Relaxed surfaces of Ca3Sr2Si5 (Cmcm)

Miller indices refer to the conventional cell with roughly a = 23.3 Å, b = 10.9 Å, c = 4.0 Å. A slab's termination, or an adsorbate's site, needn't be the most stable one. Unless it was free, the lattice is the bulk crystal's, which may come from another functional.

A (010) slab (12 Ca, 20 Si and 8 Sr atoms), relaxed in r2SCAN:
40
Lattice="3.9631 0 0 0 23.3301 0 0 0 23.9245" pbc="T T F"
Sr 2.972 4.693 7.626
Sr 2.972 18.637 7.626
Ca 2.972 0 7.833
Ca 2.972 9.411 7.881
Ca 2.972 13.919 7.881
Si 0.991 2.276 8.477
Si 0.991 7.112 8.452
Si 0.991 16.218 8.452
Si 0.991 21.054 8.477
Si 0.991 11.665 8.588
Si 2.972 2.273 9.943
Si 2.972 7.093 9.913
Si 2.972 16.237 9.913
Si 2.972 21.057 9.943
Si 2.972 11.665 10.059
Ca 0.991 0 10.713
Sr 0.991 4.664 10.743
Sr 0.991 18.666 10.743
Ca 0.991 9.368 10.764
Ca 0.991 13.962 10.764
Ca 2.972 2.297 13.161
Sr 2.972 7.001 13.182
Ca 2.972 11.665 13.211
Sr 2.972 16.329 13.182
Ca 2.972 21.033 13.161
Si 0.991 0 13.865
Si 0.991 4.572 14.011
Si 0.991 9.392 13.982
Si 0.991 13.938 13.982
Si 0.991 18.759 14.011
Si 2.972 0 15.336
Si 2.972 9.389 15.447
Si 2.972 13.941 15.447
Si 2.972 4.553 15.472
Si 2.972 18.777 15.472
Ca 0.991 2.254 16.043
Ca 0.991 21.076 16.043
Ca 0.991 11.665 16.091
Sr 0.991 6.972 16.299
Sr 0.991 16.358 16.299

A (130) slab (18 Ca, 30 Si and 12 Sr atoms), relaxed in r2SCAN with the first 26 atoms held:
60
Lattice="3.9631 0 0 0 35.42 0 0 0 27.754" pbc="T T F"
Si 0.991 19.288 11.72
Si 2.972 28.502 11.736
Ca 2.972 12.137 12.041
Sr 0.991 31.064 12.154
Si 0.991 14.469 12.462
Si 2.972 24.008 12.456
Sr 2.972 7.542 12.738
Ca 0.991 26.363 12.849
Si 2.972 19.51 13.141
Si 0.991 10.045 13.153
Ca 2.972 2.853 13.51
Ca 0.991 21.886 13.549
Si 0.991 5.23 13.917
Si 2.972 14.695 13.906
Ca 2.972 33.796 14.209
Sr 0.991 17.197 14.321
Si 0.991 0.731 14.603
Si 2.972 10.27 14.597
Sr 2.972 29.095 14.905
Ca 0.991 12.602 15.018
Si 2.972 5.452 15.338
Si 0.991 31.657 15.323
Ca 2.972 24.507 15.644
Sr 0.991 8.014 15.756
Si 2.972 0.958 16.058
Si 0.991 26.839 16.064
Sr 2.972 4.324 7.606
Si 0.991 6.711 8.161
Ca 2.972 35.146 8.552
Si 0.991 2.043 8.86
Sr 2.972 30.517 9.089
Si 2.972 6.951 9.548
Si 0.991 33.021 9.556
Ca 0.991 9.276 9.835
Ca 2.972 25.925 10.008
Si 2.972 2.283 10.294
Si 0.991 28.269 10.289
Ca 2.972 21.431 10.712
Sr 0.991 4.739 10.752
Si 0.991 23.778 11.007
Si 2.972 33.272 11
Sr 2.972 16.732 11.24
Ca 0.991 0.194 11.424
Ca 0.991 3.328 16.354
Sr 2.972 19.949 16.351
Si 0.991 22.414 16.765
Si 2.972 31.879 16.772
Ca 2.972 15.368 17.018
Ca 0.991 34.228 17.055
Si 2.972 27.106 17.504
Si 0.991 17.72 17.563
Ca 2.972 10.975 17.835
Si 0.991 13.288 18.04
Sr 0.991 29.618 17.963
Si 2.972 22.654 18.209
Ca 0.991 24.978 18.51
Si 2.972 17.936 18.992
Sr 0.991 20.429 19.449
Si 2.972 13.501 19.456
Ca 0.991 15.715 19.933
